Relaxed structures from a DFT study of Co on Cu's site at the top of the slip by 1/6[11-2] on (111) in Cu (Fm-3m)

They can include metastable forms and reference structures, such as a clean host or a free molecule. Learned potentials proposed many of the starting structures, and made any amorphous part.

A guest at one site (CoCu131, net moment 1.8 μB), relaxed in r2SCAN with the slip held:
132
Lattice="7.5852 -4.3793 0 0 8.7586 0 -0.5942 -0.343 22.775" pbc="T T T"
Cu 6.319 -3.649 0.997
Cu 2.529 -1.461 0.997
Cu 5.057 -1.46 0.997
Co 1.264 0.73 0.997
Cu 3.794 0.73 0.997
Cu 6.321 0.73 0.997
Cu -0.001 2.921 0.997
Cu 2.529 2.921 0.997
Cu 5.057 2.92 0.997
Cu 1.264 5.109 0.997
Cu 3.793 5.109 0.997
Cu -0.001 7.297 0.997
Cu 5.056 -2.919 3.064
Cu 1.264 -0.731 3.064
Cu 3.791 -0.729 3.062
Cu 6.32 -0.729 3.064
Cu -0.001 1.46 3.064
Cu 2.529 1.46 3.064
Cu 5.058 1.46 3.064
Cu 1.264 3.648 3.062
Cu 3.794 3.65 3.064
Cu 6.322 3.65 3.062
Cu 0 5.838 3.064
Cu 2.529 5.838 3.064
Cu 3.793 -2.19 5.128
Cu 6.32 -2.189 5.129
Cu -0.001 0 5.129
Cu 2.529 0 5.129
Cu 5.057 0 5.128
Cu 1.264 2.19 5.129
Cu 3.793 2.19 5.129
Cu 6.321 2.19 5.128
Cu 0 4.379 5.128
Cu 2.528 4.379 5.128
Cu 5.057 4.379 5.128
Cu 1.264 6.568 5.129
Cu 6.321 -3.649 7.193
Cu 2.529 -1.46 7.193
Cu 5.056 -1.46 7.194
Cu 1.264 0.73 7.193
Cu 3.793 0.73 7.193
Cu 6.321 0.73 7.193
Cu 0 2.92 7.193
Cu 2.529 2.92 7.193
Cu 5.057 2.92 7.194
Cu 1.264 5.109 7.194
Cu 3.793 5.109 7.193
Cu 0 7.299 7.193
Cu 5.057 -2.92 9.259
Cu 1.264 -0.73 9.259
Cu 3.792 -0.73 9.259
Cu 6.321 -0.73 9.259
Cu 0 1.46 9.259
Cu 2.528 1.46 9.259
Cu 5.057 1.46 9.259
Cu 1.264 3.649 9.259
Cu 3.792 3.649 9.259
Cu 6.321 3.65 9.259
Cu 0 5.839 9.259
Cu 2.528 5.839 9.259
Cu 4.463 -1.803 11.38
Cu 6.991 -1.803 11.38
Cu 0.67 0.387 11.38
Cu 3.198 0.387 11.38
Cu 5.727 0.387 11.38
Cu 1.934 2.576 11.38
Cu 4.463 2.576 11.38
Cu 6.991 2.576 11.38
Cu 0.67 4.766 11.38
Cu 3.198 4.766 11.38
Cu 5.727 4.766 11.38
Cu 1.934 6.956 11.38
Cu 6.991 -3.263 13.446
Cu 3.198 -1.073 13.446
Cu 5.727 -1.073 13.446
Cu 1.934 1.117 13.446
Cu 4.463 1.117 13.446
Cu 6.991 1.117 13.446
Cu 0.67 3.306 13.446
Cu 3.198 3.306 13.446
Cu 5.727 3.306 13.446
Cu 1.934 5.496 13.446
Cu 4.463 5.496 13.446
Cu 0.67 7.686 13.446
Cu 5.727 -2.533 15.51
Cu 1.934 -0.343 15.511
Cu 4.462 -0.343 15.51
Cu 6.991 -0.343 15.51
Cu 0.67 1.847 15.511
Cu 3.198 1.846 15.51
Cu 5.727 1.847 15.51
Cu 1.934 4.036 15.51
Cu 4.463 4.036 15.51
Cu 6.991 4.036 15.511
Cu 0.67 6.226 15.51
Cu 3.198 6.226 15.51
Cu 4.463 -1.803 17.574
Cu 6.991 -1.803 17.575
Cu 0.67 0.387 17.575
Cu 3.199 0.387 17.575
Cu 5.727 0.387 17.575
Cu 1.934 2.577 17.575
Cu 4.462 2.576 17.574
Cu 6.991 2.576 17.575
Cu 0.67 4.767 17.574
Cu 3.198 4.766 17.575
Cu 5.727 4.766 17.575
Cu 1.934 6.956 17.575
Cu 6.99 -3.262 19.639
Cu 3.199 -1.073 19.64
Cu 5.727 -1.073 19.64
Cu 1.935 1.117 19.639
Cu 4.463 1.117 19.64
Cu 6.991 1.117 19.64
Cu 0.67 3.307 19.64
Cu 3.198 3.306 19.64
Cu 5.726 3.306 19.64
Cu 1.934 5.496 19.64
Cu 4.463 5.496 19.64
Cu 0.67 7.685 19.639
Cu 5.728 -2.533 21.707
Cu 1.935 -0.344 21.705
Cu 4.464 -0.344 21.705
Cu 6.991 -0.342 21.705
Cu 0.67 1.848 21.705
Cu 3.197 1.846 21.707
Cu 5.726 1.846 21.705
Cu 1.934 4.038 21.705
Cu 4.461 4.036 21.705
Cu 6.99 4.036 21.705
Cu 0.67 6.227 21.707
Cu 3.199 6.225 21.705

A guest at one site (CoCu131, net moment 1.9 μB), relaxed in r2SCAN with the slip held:
132
Lattice="7.5852 -4.3793 0 0 8.7586 0 -0.5942 -0.343 22.775" pbc="T T T"
Cu 6.321 -3.649 0.996
Cu 2.528 -1.459 0.996
Cu 5.057 -1.46 0.996
Cu 1.264 0.73 0.997
Cu 3.792 0.73 0.997
Cu 6.321 0.73 0.996
Cu 0 2.919 0.996
Cu 2.528 2.919 0.997
Cu 5.057 2.919 0.996
Cu 1.264 5.109 0.996
Cu 3.793 5.109 0.996
Cu 0 7.299 0.996
Cu 5.057 -2.919 3.062
Cu 1.264 -0.73 3.062
Cu 3.793 -0.73 3.061
Cu 6.322 -0.73 3.06
Cu 0 1.46 3.062
Cu 2.529 1.46 3.061
Cu 5.057 1.46 3.062
Cu 1.264 3.65 3.061
Cu 3.792 3.649 3.062
Cu 6.321 3.649 3.061
Cu 0 5.839 3.062
Cu 2.528 5.84 3.06
Cu 3.792 -2.189 5.126
Cu 6.321 -2.19 5.127
Cu 0 0 5.127
Cu 2.528 -0.001 5.124
Cu 5.058 -0.001 5.125
Cu 1.263 2.19 5.124
Cu 3.793 2.19 5.125
Cu 6.321 2.19 5.126
Cu 0 4.379 5.126
Cu 2.528 4.381 5.125
Cu 5.057 4.379 5.126
Cu 1.264 6.569 5.127
Cu 6.319 -3.651 7.191
Cu 2.527 -1.457 7.194
Cu 5.058 -1.461 7.19
Cu 1.266 0.731 7.193
Cu 3.795 0.727 7.187
Cu 6.324 0.728 7.189
Cu 0.001 2.917 7.194
Cu 2.527 2.923 7.187
Cu 5.054 2.918 7.19
Cu 1.264 5.111 7.19
Cu 3.792 5.113 7.189
Cu -0.002 7.298 7.191
Cu 5.055 -2.92 9.258
Cu 1.259 -0.731 9.26
Cu 3.791 -0.73 9.261
Cu 6.32 -0.733 9.259
Cu -0.003 1.456 9.26
Co 2.545 1.47 9.257
Cu 5.062 1.457 9.254
Cu 1.263 3.648 9.261
Cu 6.318 3.648 9.258
Cu 3.793 3.655 9.254
Cu -0.001 5.837 9.258
Cu 2.525 5.839 9.259
Cu 4.465 -1.804 11.381
Cu 6.992 -1.801 11.383
Cu 0.67 0.387 11.385
Cu 3.197 0.384 11.388
Cu 5.725 0.387 11.378
Cu 1.931 2.577 11.388
Cu 4.459 2.574 11.372
Cu 6.993 2.577 11.379
Cu 0.67 4.769 11.381
Cu 3.198 4.764 11.378
Cu 5.729 4.767 11.379
Cu 1.937 6.956 11.383
Cu 6.99 -3.262 13.449
Cu 5.727 -1.072 13.447
Cu 4.463 1.117 13.449
Cu 6.991 1.117 13.445
Cu 3.199 3.307 13.449
Cu 5.726 3.306 13.442
Cu 1.935 5.496 13.447
Cu 4.463 5.496 13.445
Cu 0.67 7.685 13.449
Cu 3.2 -1.075 13.451
Cu 1.933 1.116 13.452
Cu 0.669 3.308 13.451
Cu 5.726 -2.532 15.511
Cu 1.934 -0.343 15.513
Cu 4.463 -0.343 15.513
Cu 6.99 -0.342 15.513
Cu 0.67 1.847 15.513
Cu 3.199 1.847 15.512
Cu 5.727 1.847 15.511
Cu 1.934 4.036 15.513
Cu 4.464 4.036 15.511
Cu 6.991 4.036 15.511
Cu 0.67 6.225 15.511
Cu 3.199 6.224 15.513
Cu 4.462 -1.803 17.577
Cu 6.991 -1.803 17.576
Cu 0.67 0.387 17.576
Cu 3.198 0.387 17.577
Cu 5.727 0.388 17.577
Cu 1.934 2.576 17.577
Cu 4.463 2.577 17.576
Cu 6.991 2.576 17.576
Cu 0.67 4.766 17.577
Cu 3.199 4.766 17.577
Cu 5.727 4.767 17.576
Cu 1.934 6.956 17.576
Cu 6.991 -3.263 19.642
Cu 3.198 -1.073 19.642
Cu 5.727 -1.073 19.641
Cu 1.934 1.117 19.641
Cu 4.462 1.117 19.642
Cu 6.991 1.117 19.642
Cu 0.67 3.306 19.642
Cu 3.199 3.306 19.642
Cu 5.727 3.306 19.641
Cu 1.934 5.496 19.641
Cu 4.463 5.496 19.642
Cu 0.67 7.686 19.642
Cu 5.727 -2.533 21.706
Cu 1.934 -0.343 21.706
Cu 4.462 -0.343 21.706
Cu 6.991 -0.343 21.707
Cu 0.67 1.846 21.706
Cu 3.198 1.846 21.706
Cu 5.727 1.847 21.706
Cu 1.934 4.036 21.706
Cu 4.463 4.036 21.706
Cu 6.991 4.036 21.706
Cu 0.67 6.226 21.706
Cu 3.199 6.226 21.707

A guest at one site (CoCu131, net moment 1.8 μB), relaxed in r2SCAN with the slip held:
132
Lattice="7.5852 -4.3793 0 0 8.7586 0 -0.5942 -0.343 22.775" pbc="T T T"
Cu 6.321 -3.649 0.996
Cu 2.529 -1.46 0.996
Cu 5.057 -1.46 0.995
Cu 1.264 0.73 0.996
Cu 3.793 0.73 0.996
Cu 6.321 0.73 0.996
Cu 0 2.92 0.996
Cu 2.528 2.92 0.996
Cu 5.056 2.919 0.995
Cu 1.264 5.11 0.995
Cu 3.792 5.109 0.996
Cu 0 7.299 0.996
Cu 5.057 -2.919 3.061
Cu 1.264 -0.73 3.06
Cu 3.793 -0.73 3.061
Cu 6.321 -0.73 3.061
Cu 0 1.46 3.06
Cu 2.529 1.46 3.06
Cu 5.057 1.46 3.061
Cu 3.793 3.649 3.061
Cu 6.32 3.649 3.061
Cu 1.264 3.65 3.061
Cu 0 5.839 3.061
Cu 2.528 5.839 3.061
Cu 3.794 -2.19 5.126
Cu 6.322 -2.19 5.128
Cu -0.001 -0.001 5.126
Cu 2.529 -0.001 5.125
Cu 5.058 -0.001 5.126
Cu 1.264 2.191 5.125
Cu 3.792 2.189 5.128
Cu 6.32 2.189 5.126
Cu 0 4.381 5.126
Cu 2.529 4.381 5.126
Cu 5.055 4.379 5.126
Cu 1.264 6.57 5.128
Cu 6.319 -3.649 7.192
Cu 2.529 -1.461 7.192
Cu 5.057 -1.46 7.192
Co 1.263 0.729 7.193
Cu 3.794 0.73 7.192
Cu 6.321 0.73 7.192
Cu 0 2.921 7.192
Cu 2.529 2.921 7.192
Cu 5.057 2.92 7.192
Cu 1.264 5.109 7.192
Cu 3.793 5.109 7.192
Cu -0.001 7.297 7.192
Cu 5.056 -2.919 9.26
Cu 1.264 -0.731 9.261
Cu 3.792 -0.73 9.258
Cu 6.32 -0.729 9.26
Cu -0.001 1.46 9.261
Cu 2.53 1.461 9.26
Cu 5.058 1.46 9.259
Cu 1.264 3.648 9.258
Cu 6.322 3.65 9.258
Cu 3.794 3.65 9.259
Cu 0 5.838 9.26
Cu 2.528 5.838 9.26
Cu 4.463 -1.803 11.38
Cu 6.99 -1.802 11.382
Cu 0.669 0.386 11.382
Cu 3.199 0.387 11.382
Cu 5.727 0.387 11.381
Cu 1.934 2.577 11.382
Cu 4.463 2.577 11.38
Cu 6.991 2.576 11.381
Cu 0.67 4.766 11.38
Cu 3.198 4.766 11.381
Cu 5.727 4.766 11.381
Cu 1.935 6.955 11.382
Cu 6.991 -3.262 13.447
Cu 3.199 -1.073 13.447
Cu 5.726 -1.073 13.448
Cu 1.934 1.117 13.447
Cu 4.463 1.117 13.447
Cu 6.991 1.116 13.447
Cu 0.67 3.307 13.447
Cu 3.199 3.306 13.447
Cu 5.727 3.306 13.447
Cu 1.934 5.496 13.448
Cu 4.462 5.496 13.447
Cu 0.67 7.686 13.447
Cu 5.727 -2.533 15.511
Cu 1.934 -0.343 15.511
Cu 4.463 -0.343 15.512
Cu 6.991 -0.343 15.512
Cu 0.67 1.847 15.511
Cu 3.198 1.847 15.511
Cu 5.727 1.846 15.511
Cu 1.934 4.036 15.512
Cu 4.463 4.036 15.511
Cu 6.991 4.036 15.511
Cu 0.67 6.226 15.511
Cu 3.198 6.226 15.512
Cu 4.463 -1.803 17.576
Cu 6.991 -1.803 17.576
Cu 0.67 0.387 17.576
Cu 3.198 0.387 17.576
Cu 5.727 0.387 17.576
Cu 1.934 2.576 17.576
Cu 4.463 2.576 17.576
Cu 6.991 2.576 17.576
Cu 0.67 4.766 17.576
Cu 3.198 4.766 17.576
Cu 5.727 4.766 17.576
Cu 1.934 6.956 17.576
Cu 6.991 -3.263 19.641
Cu 3.198 -1.073 19.641
Cu 5.727 -1.073 19.641
Cu 1.934 1.116 19.641
Cu 4.463 1.117 19.641
Cu 6.991 1.117 19.641
Cu 0.67 3.306 19.641
Cu 3.198 3.306 19.641
Cu 5.727 3.306 19.641
Cu 1.934 5.496 19.641
Cu 4.463 5.496 19.641
Cu 0.67 7.686 19.641
Cu 5.727 -2.533 21.706
Cu 1.934 -0.343 21.706
Cu 4.462 -0.343 21.706
Cu 6.991 -0.343 21.706
Cu 0.67 1.847 21.706
Cu 3.198 1.846 21.706
Cu 5.727 1.847 21.706
Cu 1.934 4.036 21.706
Cu 4.463 4.037 21.706
Cu 6.991 4.036 21.706
Cu 0.67 6.226 21.706
Cu 3.198 6.226 21.706

A guest at one site (CoCu131, net moment 1.8 μB), relaxed in r2SCAN with the slip held:
132
Lattice="7.5852 -4.3793 0 0 8.7586 0 -0.5942 -0.343 22.775" pbc="T T T"
Cu 6.32 -3.649 0.995
Cu 2.529 -1.46 0.995
Cu 5.057 -1.46 0.996
Cu 1.265 0.73 0.995
Cu 3.793 0.73 0.996
Cu 6.321 0.73 0.996
Cu 0 2.921 0.995
Cu 2.528 2.92 0.996
Cu 5.056 2.919 0.995
Cu 1.264 5.109 0.996
Cu 3.793 5.109 0.996
Cu 0 7.298 0.995
Cu 5.058 -2.92 3.063
Cu 1.265 -0.731 3.06
Cu 3.794 -0.73 3.061
Cu 6.321 -0.729 3.061
Cu 0 1.461 3.06
Cu 2.527 1.459 3.062
Cu 5.056 1.459 3.061
Cu 3.791 3.649 3.061
Cu 6.32 3.649 3.06
Cu 1.264 3.651 3.061
Cu 0 5.84 3.063
Cu 2.529 5.838 3.061
Cu 3.793 -2.19 5.127
Cu 6.32 -2.188 5.127
Co 0 0 5.127
Cu 2.53 0 5.127
Cu 5.057 0 5.127
Cu 1.265 2.191 5.127
Cu 3.793 2.19 5.127
Cu 6.32 2.188 5.128
Cu 0 4.379 5.127
Cu 2.528 4.379 5.127
Cu 5.055 4.379 5.128
Cu 1.265 6.568 5.127
Cu 6.32 -3.649 7.194
Cu 2.527 -1.459 7.192
Cu 5.056 -1.459 7.193
Cu 1.265 0.73 7.194
Cu 3.794 0.73 7.193
Cu 6.321 0.728 7.193
Cu 0 2.918 7.192
Cu 2.53 2.92 7.193
Cu 5.058 2.92 7.192
Cu 1.264 5.108 7.193
Cu 3.791 5.11 7.193
Cu 0 7.298 7.194
Cu 5.056 -2.919 9.26
Cu 1.265 -0.73 9.26
Cu 3.793 -0.73 9.259
Cu 6.321 -0.73 9.259
Cu 0 1.46 9.26
Cu 2.529 1.46 9.26
Cu 5.057 1.46 9.259
Cu 1.264 3.649 9.259
Cu 3.793 3.649 9.259
Cu 6.32 3.649 9.26
Cu 0 5.838 9.26
Cu 2.528 5.839 9.259
Cu 4.462 -1.803 11.381
Cu 6.991 -1.802 11.381
Cu 0.67 0.387 11.38
Cu 3.199 0.387 11.381
Cu 5.727 0.387 11.381
Cu 1.934 2.577 11.381
Cu 4.462 2.576 11.381
Cu 6.991 2.577 11.38
Cu 0.67 4.766 11.381
Cu 3.198 4.766 11.381
Cu 5.727 4.766 11.38
Cu 1.935 6.955 11.381
Cu 6.991 -3.263 13.446
Cu 3.198 -1.073 13.447
Cu 5.727 -1.073 13.447
Cu 1.934 1.117 13.446
Cu 4.463 1.117 13.447
Cu 6.991 1.117 13.446
Cu 0.67 3.306 13.447
Cu 3.198 3.307 13.447
Cu 5.727 3.306 13.446
Cu 1.934 5.496 13.447
Cu 4.463 5.496 13.446
Cu 0.67 7.686 13.446
Cu 5.727 -2.533 15.511
Cu 1.934 -0.343 15.511
Cu 4.463 -0.343 15.511
Cu 6.991 -0.343 15.511
Cu 0.67 1.846 15.511
Cu 3.198 1.847 15.511
Cu 5.727 1.847 15.511
Cu 1.934 4.036 15.511
Cu 4.463 4.036 15.511
Cu 6.991 4.036 15.51
Cu 0.67 6.226 15.511
Cu 3.199 6.226 15.511
Cu 4.463 -1.803 17.576
Cu 6.991 -1.803 17.575
Cu 0.67 0.387 17.576
Cu 3.198 0.387 17.576
Cu 5.727 0.387 17.576
Cu 1.934 2.577 17.576
Cu 4.463 2.577 17.575
Cu 6.991 2.577 17.576
Cu 0.67 4.766 17.576
Cu 3.198 4.766 17.576
Cu 5.727 4.766 17.576
Cu 1.934 6.956 17.575
Cu 6.991 -3.263 19.641
Cu 3.198 -1.073 19.641
Cu 5.727 -1.073 19.641
Cu 1.934 1.117 19.64
Cu 4.463 1.117 19.641
Cu 6.991 1.117 19.64
Cu 0.67 3.306 19.641
Cu 3.199 3.307 19.641
Cu 5.727 3.306 19.641
Cu 1.934 5.496 19.641
Cu 4.463 5.496 19.64
Cu 0.67 7.686 19.641
Cu 5.727 -2.532 21.706
Cu 1.934 -0.343 21.706
Cu 4.463 -0.343 21.706
Cu 6.991 -0.343 21.705
Cu 0.67 1.847 21.706
Cu 3.198 1.846 21.705
Cu 5.727 1.847 21.706
Cu 1.934 4.036 21.706
Cu 4.462 4.036 21.706
Cu 6.991 4.036 21.706
Cu 0.67 6.226 21.706
Cu 3.199 6.226 21.705

A guest at one site (CoCu131, net moment 1.8 μB), relaxed in r2SCAN with the slip held:
132
Lattice="7.5852 -4.3793 0 0 8.7586 0 -0.5942 -0.343 22.775" pbc="T T T"
Cu 6.322 -3.649 0.998
Cu 2.528 -1.461 0.998
Cu 5.057 -1.461 0.998
Cu 1.265 0.731 0.997
Cu 3.793 0.729 0.999
Cu 6.32 0.731 0.997
Cu -0.001 2.92 0.998
Cu 2.527 2.92 0.999
Cu 5.058 2.92 0.999
Cu 1.263 5.11 0.998
Cu 3.793 5.108 0.997
Cu 0.001 7.299 0.998
Cu 5.057 -2.919 3.063
Cu 1.264 -0.73 3.063
Cu 3.793 -0.731 3.064
Cu 6.321 -0.73 3.063
Cu 0 1.46 3.063
Cu 2.528 1.459 3.064
Cu 5.057 1.459 3.064
Cu 1.263 3.65 3.064
Cu 6.322 3.65 3.064
Cu 3.793 3.65 3.064
Cu 0 5.839 3.063
Cu 2.528 5.839 3.063
Cu 3.793 -2.19 5.129
Cu 6.321 -2.19 5.128
Cu 0 0 5.129
Cu 2.528 0 5.128
Cu 5.057 0 5.128
Cu 1.264 2.19 5.128
Cu 3.792 2.19 5.128
Cu 6.321 2.19 5.128
Cu 0 4.38 5.129
Cu 2.528 4.38 5.128
Cu 5.057 4.379 5.128
Cu 1.264 6.569 5.128
Cu 6.321 -3.649 7.193
Cu 2.528 -1.46 7.193
Cu 5.057 -1.46 7.193
Cu 1.264 0.73 7.193
Cu 3.793 0.73 7.192
Cu 6.321 0.73 7.193
Cu 0 2.919 7.193
Cu 2.528 2.92 7.192
Cu 5.057 2.92 7.192
Cu 1.264 5.109 7.193
Cu 3.793 5.109 7.193
Cu 0 7.299 7.193
Cu 5.057 -2.92 9.259
Cu 1.264 -0.73 9.258
Cu 3.793 -0.73 9.259
Cu 6.321 -0.73 9.258
Cu 0 1.46 9.258
Cu 2.529 1.46 9.259
Cu 5.057 1.46 9.259
Cu 1.264 3.649 9.259
Cu 3.793 3.649 9.259
Cu 6.321 3.649 9.259
Cu 0 5.839 9.259
Cu 2.528 5.839 9.258
Cu 4.463 -1.803 11.38
Cu 6.991 -1.803 11.38
Cu 0.67 0.387 11.379
Cu 3.198 0.387 11.38
Cu 5.727 0.387 11.38
Cu 1.934 2.576 11.38
Cu 4.462 2.576 11.38
Cu 6.991 2.576 11.38
Cu 0.67 4.766 11.38
Cu 3.198 4.766 11.38
Cu 5.727 4.766 11.38
Cu 1.934 6.956 11.38
Cu 6.991 -3.262 13.446
Cu 3.198 -1.073 13.445
Cu 5.727 -1.073 13.446
Cu 1.934 1.117 13.446
Cu 4.463 1.117 13.446
Cu 6.991 1.117 13.446
Cu 0.67 3.306 13.445
Cu 3.198 3.306 13.446
Cu 5.727 3.306 13.445
Cu 1.934 5.496 13.446
Cu 4.463 5.496 13.446
Cu 0.67 7.686 13.446
Cu 5.727 -2.533 15.51
Cu 1.934 -0.343 15.51
Cu 4.463 -0.343 15.51
Cu 6.991 -0.343 15.509
Cu 0.67 1.847 15.51
Cu 3.199 1.847 15.51
Cu 5.727 1.847 15.51
Cu 1.934 4.037 15.51
Cu 4.463 4.036 15.51
Cu 6.991 4.036 15.509
Cu 0.67 6.226 15.51
Cu 3.198 6.226 15.509
Cu 4.463 -1.803 17.575
Cu 6.991 -1.803 17.575
Cu 0.669 0.386 17.574
Cu 3.198 0.386 17.574
Cu 5.728 0.386 17.574
Cu 1.934 2.577 17.574
Cu 4.463 2.577 17.574
Cu 6.991 2.576 17.575
Cu 0.67 4.766 17.575
Cu 3.198 4.767 17.574
Cu 5.727 4.766 17.575
Cu 1.934 6.956 17.575
Cu 6.99 -3.263 19.64
Cu 3.198 -1.072 19.642
Cu 5.728 -1.074 19.64
Cu 1.933 1.116 19.639
Cu 4.464 1.116 19.639
Cu 6.992 1.116 19.64
Cu 0.671 3.306 19.642
Cu 3.198 3.308 19.639
Cu 5.726 3.306 19.641
Cu 1.934 5.497 19.64
Cu 4.463 5.497 19.64
Cu 0.669 7.685 19.64
Cu 5.727 -2.533 21.707
Cu 1.933 -0.345 21.707
Cu 4.463 -0.344 21.707
Cu 6.991 -0.343 21.707
Cu 0.668 1.847 21.707
Co 3.198 1.847 21.707
Cu 5.728 1.847 21.706
Cu 1.933 4.038 21.707
Cu 4.463 4.038 21.706
Cu 6.991 4.036 21.707
Cu 0.67 6.226 21.707
Cu 3.198 6.226 21.707
